Relaxed structures: MgCl2 on ZrNBr

In the stack, the two sheets are strained by up to about 3% to share a cell.

The stack (Br14Cl14Mg7N14Zr14), relaxed in r2SCAN+rVV10:
63
Lattice="9.6093 0 0 4.8047 8.3219 0 0 0 26.7744" pbc="T T F"
Br 2.06 0.395 6.993
Br 8.237 1.586 6.993
Br 4.805 2.773 6.993
Br 10.982 3.963 6.993
Br 7.551 5.151 6.993
Br 4.117 6.34 6.993
Br 10.296 7.528 6.993
Zr 0 -0.001 8.978
Zr 6.177 1.189 8.974
Zr 2.746 2.377 8.974
Zr 8.923 3.567 8.974
Zr 5.491 4.755 8.974
Zr 11.668 5.943 8.974
Zr 8.237 7.132 8.974
N 4.119 0.792 9.415
N 10.295 1.981 9.417
N 6.864 3.17 9.415
N 3.432 4.358 9.415
N 9.609 5.548 9.417
N 6.178 6.736 9.417
N 12.355 7.925 9.417
N 6.178 1.188 11.143
N 2.744 2.377 11.144
N 8.923 3.567 11.144
N 5.491 4.755 11.144
N 11.669 5.942 11.144
N 8.238 7.133 11.145
N 4.805 8.321 11.147
Zr 4.119 0.793 11.584
Zr 10.295 1.981 11.586
Zr 6.863 3.17 11.584
Zr 3.432 4.357 11.585
Zr 9.61 5.547 11.585
Zr 6.179 6.736 11.587
Zr 12.354 7.924 11.586
Br 2.06 0.392 13.569
Br 8.238 1.589 13.564
Br 4.802 2.771 13.554
Br 10.981 3.96 13.571
Br 7.547 5.154 13.569
Br 4.117 6.34 13.571
Br 10.302 7.529 13.564
Cl 7.854 0.56 17.031
Cl 1.684 1.758 17.023
Cl 5.117 2.948 17.043
Cl 8.548 4.129 17.023
Cl 11.982 5.324 17.022
Cl 5.803 6.511 17.026
Cl 9.229 7.702 17.033
Mg 0.297 0.175 18.381
Mg 3.743 1.361 18.408
Mg 7.169 2.556 18.394
Mg 10.613 3.74 18.379
Mg 4.427 4.933 18.404
Mg 7.871 6.112 18.403
Mg 11.292 7.298 18.404
Cl 5.802 0.962 19.77
Cl 9.233 2.154 19.765
Cl 3.052 3.343 19.767
Cl 6.488 4.53 19.769
Cl 9.922 5.715 19.768
Cl 13.352 6.906 19.77
Cl 7.171 8.096 19.767
